Relaxed crystal structures

CsAl2Ti2F15 (R-3c), relaxed in r2SCAN:
{"group": "R-3c", "cell": {"a": 5.099, "c": 76.604}, "sites": [["Cs", "6b", 0, 0, 0], ["Ti", "12c", 0, 0, 0.2929], ["Al", "12c", 0, 0, 0.0702], ["F", "18e", 0.4388, 0, 0.25], ["F", "36f", 0.3262, 0.0962, 0.0566], ["F", "36f", 0.4126, 0.4014, 0.0277]]}

CsAl2Ti2F15 (C2), relaxed in r2SCAN:
{"group": "C2", "cell": {"a": 9.102, "b": 4.967, "c": 12.6, "beta": 105.84}, "sites": [["Cs", "2a", 0, -0.0002, 0], ["Al", "4c", 0.1328, 0.1005, 0.4202], ["Ti", "4c", 0.1118, 0.5887, 0.7597], ["F", "2b", 0, 0.0165, 0.5], ["F", "4c", 0.0138, 0.4788, 0.1616], ["F", "4c", 0.0152, 0.3908, 0.3683], ["F", "4c", 0.0185, 0.8999, 0.3071], ["F", "4c", 0.2136, 0.8015, 0.8712], ["F", "4c", 0.238, 0.3123, 0.7994], ["F", "4c", 0.2403, 0.6939, 0.6624], ["F", "4c", 0.2496, 0.3082, 0.5295]]}

KAl3Si2F18 (P-3m1), relaxed in r2SCAN:
{"group": "P-3m1", "cell": {"a": 6.726, "c": 9.545}, "sites": [["K", "1b", 0, 0, 0.5], ["Al", "3e", 0.5, 0, 0], ["Si", "2d", "1/3", "2/3", 0.3015], ["F", "6i", 0.4521, 0.5479, 0.1802], ["F", "6i", 0.2121, 0.7879, 0.3841], ["F", "6i", 0.2074, 0.7926, 0.9587]]}

CsAl3Si2F18 (P3m1), relaxed in r2SCAN:
{"group": "P3m1", "cell": {"a": 6.87, "c": 8.13}, "sites": [["Cs", "1a", 0, 0, 0.3288], ["Al", "3d", 0.5, 0.5, 0], ["Si", "1b", "1/3", "2/3", 0.3569], ["Si", "1c", "2/3", "1/3", 0.6473], ["F", "3d", 0.4512, 0.5488, 0.2118], ["F", "3d", 0.5493, 0.4507, 0.7936], ["F", "3d", 0.2164, 0.7836, 0.4533], ["F", "3d", 0.7852, 0.2148, 0.5537], ["F", "3d", 0.2085, 0.7915, 0.9568], ["F", "3d", 0.791, 0.209, 0.0517]]}

CsAl3Si2F18 (P-3m1), relaxed in r2SCAN:
{"group": "P-3m1", "cell": {"a": 6.748, "c": 10.748}, "sites": [["Cs", "1b", 0, 0, 0.5], ["Al", "3e", 0.5, 0, 0], ["Si", "2d", "1/3", "2/3", 0.267], ["F", "6i", 0.452, 0.548, 0.16], ["F", "6i", 0.2129, 0.7871, 0.3414], ["F", "6i", 0.2078, 0.7922, 0.9636]]}

NaAl3Si2F18 (P-3m1), relaxed in r2SCAN:
{"group": "P-3m1", "cell": {"a": 6.684, "c": 8.957}, "sites": [["Na", "1b", 0, 0, 0.5], ["Al", "3e", 0.5, 0, 0], ["Si", "2d", "1/3", "2/3", 0.3222], ["F", "6i", 0.4525, 0.5475, 0.1923], ["F", "6i", 0.2107, 0.7893, 0.4094], ["F", "6i", 0.2067, 0.7933, 0.9556]]}

KAl7Si2F30 (R-3m), relaxed in r2SCAN:
{"group": "R-3m", "cell": {"a": 6.769, "c": 45.1}, "sites": [["K", "3b", 0, 0, 0.5], ["Al", "3a", 0, 0, 0], ["Al", "18h", 0.8328, 0.1672, 0.0618], ["Si", "6c", 0, 0, 0.2078], ["F", "18h", 0.8754, 0.1246, 0.0233], ["F", "18h", 0.7854, 0.2146, 0.0999], ["F", "18h", 0.5462, 0.4538, 0.143], ["F", "18h", 0.5408, 0.4592, 0.0536], ["F", "18h", 0.1248, 0.8752, 0.07]]}

RbAl6Si2F27 (P-6m2), relaxed in r2SCAN:
{"group": "P-6m2", "cell": {"a": 6.789, "c": 13.856}, "sites": [["Rb", "1b", 0, 0, 0.5], ["Al", "6n", 0.4995, 0.5005, 0.1265], ["Si", "2h", "1/3", "2/3", 0.3342], ["F", "3j", 0.5353, 0.4647, 0], ["F", "6n", 0.2072, 0.7928, 0.1026], ["F", "6n", 0.7906, 0.2094, 0.1508], ["F", "6n", 0.4525, 0.5475, 0.2513], ["F", "6n", 0.2131, 0.7869, 0.3911]]}

CsAl2Hf2F15 (C2), relaxed in r2SCAN:
{"group": "C2", "cell": {"a": 8.959, "b": 5.072, "c": 13.756, "beta": 106.04}, "sites": [["Cs", "2a", 0, 0.0678, 0], ["Al", "4c", 0.1332, 0.102, 0.4262], ["Hf", "4c", 0.1138, 0.5887, 0.7536], ["F", "2b", 0, 0.0216, 0.5], ["F", "4c", 0.0199, 0.3987, 0.1826], ["F", "4c", 0.0103, 0.3778, 0.3744], ["F", "4c", 0.0194, 0.8996, 0.324], ["F", "4c", 0.1832, 0.8207, 0.8696], ["F", "4c", 0.2842, 0.3489, 0.8045], ["F", "4c", 0.2399, 0.6864, 0.6503], ["F", "4c", 0.2482, 0.3156, 0.5245]]}

RbAl6Si2F27 (R32), relaxed in r2SCAN:
{"group": "R32", "cell": {"a": 4.881, "c": 60.709}, "sites": [["Rb", "3a", 0, 0, 0], ["Si", "6c", 0, 0, 0.2876], ["Al", "6c", 0, 0, 0.0808], ["Al", "6c", 0, 0, 0.4486], ["Al", "6c", 0, 0, 0.1838], ["F", "18f", 0.4221, 0.401, 0.032], ["F", "18f", 0.3492, 0.0945, 0.0644], ["F", "18f", 0.2491, 0.3331, 0.098], ["F", "18f", 0.4143, 0.0001, 0.1324], ["F", "9e", 0.5865, 0, 0.5]]}

RbAl6Si2F27 (C2), relaxed in r2SCAN:
{"group": "C2", "cell": {"a": 8.767, "b": 4.837, "c": 20.074, "beta": 106.76}, "sites": [["Rb", "2a", 0, 0.5213, 0], ["Al", "4c", 0.1287, 0.1021, 0.4479], ["Al", "4c", 0.3862, 0.1022, 0.3436], ["Al", "4c", 0.6439, 0.1004, 0.2392], ["Si", "4c", 0.3981, 0.5896, 0.1337], ["F", "2b", 0, 0.0102, 0.5], ["F", "4c", 0.252, 0.8068, 0.4812], ["F", "4c", 0.2574, 0.1937, 0.3958], ["F", "4c", 0.0092, 0.8976, 0.377], ["F", "4c", 0.0055, 0.3973, 0.4145], ["F", "4c", 0.5154, 0.0132, 0.2916], ["F", "4c", 0.7629, 0.307, 0.31], ["F", "4c", 0.7667, 0.807, 0.273], ["F", "4c", 0.7824, 0.1947, 0.19], ["F", "4c", 0.5208, 0.8836, 0.17], ["F", "4c", 0.5211, 0.4073, 0.2079], ["F", "4c", 0.2929, 0.7899, 0.0726], ["F", "4c", 0.2842, 0.3217, 0.1131], ["F", "4c", 0.5223, 0.5024, 0.0911]]}

RbAl6Si2F27 (P63/mmc), relaxed in r2SCAN:
{"group": "P6_3/mmc", "cell": {"a": 6.8, "c": 26.957}, "sites": [["Rb", "2a", 0, 0, 0], ["Al", "12k", 0.4995, 0.999, 0.185], ["Si", "4f", "1/3", "2/3", 0.0783], ["F", "6h", 0.535, 0.07, 0.25], ["F", "12k", 0.2074, 0.4148, 0.1972], ["F", "12k", 0.7904, 0.5808, 0.1726], ["F", "12k", 0.4523, 0.9046, 0.1208], ["F", "12k", 0.2136, 0.4272, 0.0489]]}

KAl7Si2F30 (C2/c), relaxed in r2SCAN:
{"group": "C2/c", "cell": {"a": 8.759, "b": 4.827, "c": 41.699, "beta": 89.73}, "sites": [["K", "4e", 0, 0.9193, 0.25], ["Al", "4a", 0, 0, 0.5], ["Al", "8f", 0.8271, 0.4999, 0.452], ["Al", "8f", 0.1542, 0.5001, 0.4039], ["Al", "8f", 0.4817, 0.4983, 0.3558], ["Si", "8f", 0.3061, 0.9865, 0.3071], ["F", "8f", 0.6636, 0.4064, 0.476], ["F", "8f", 0.9285, 0.2042, 0.4672], ["F", "8f", 0.3986, 0.2043, 0.4848], ["F", "8f", 0.9906, 0.5932, 0.428], ["F", "8f", 0.7553, 0.2958, 0.4192], ["F", "8f", 0.7257, 0.7955, 0.4367], ["F", "8f", 0.3182, 0.4091, 0.3799], ["F", "8f", 0.5528, 0.7047, 0.3885], ["F", "8f", 0.5824, 0.2047, 0.3713], ["F", "8f", 0.6528, 0.5953, 0.3331], ["F", "8f", 0.4055, 0.2814, 0.3238], ["F", "8f", 0.3785, 0.805, 0.3415], ["F", "8f", 0.2437, 0.1874, 0.2789], ["F", "8f", 0.2038, 0.7202, 0.2979], ["F", "8f", 0.4587, 0.8948, 0.2877]]}

KAl7Si2F30 (P-3), relaxed in r2SCAN:
{"group": "P-3", "cell": {"a": 4.86, "c": 22.004}, "sites": [["K", "1a", 0, 0, 0], ["Si", "2d", "2/3", "1/3", 0.1187], ["Al", "2c", 0, 0, 0.2155], ["Al", "2d", "1/3", "2/3", 0.3105], ["Al", "2d", "2/3", "1/3", 0.4053], ["Al", "1b", 0, 0, 0.5], ["F", "6g", 0.4154, 0.3931, 0.0808], ["F", "6g", 0.3495, 0.09, 0.1701], ["F", "6g", 0.2527, 0.333, 0.263], ["F", "6g", 0.4109, 0.0001, 0.3579], ["F", "6g", 0.9233, 0.6667, 0.4526]]}

KAl7Si2F30 (R-3), relaxed in r2SCAN:
{"group": "R-3", "cell": {"a": 4.851, "c": 67.5}, "sites": [["K", "3b", 0, 0, 0.5], ["Si", "6c", 0, 0, 0.2092], ["Al", "6c", 0, 0, 0.0928], ["Al", "6c", 0, 0, 0.3952], ["Al", "6c", 0, 0, 0.3024], ["Al", "3a", 0, 0, 0], ["F", "18f", 0.4049, 0.3775, 0.1366], ["F", "18f", 0.351, 0.0848, 0.1075], ["F", "18f", 0.2549, 0.3328, 0.0773], ["F", "18f", 0.4093, 0.0001, 0.0464], ["F", "18f", 0.9247, 0.6667, 0.0155]]}
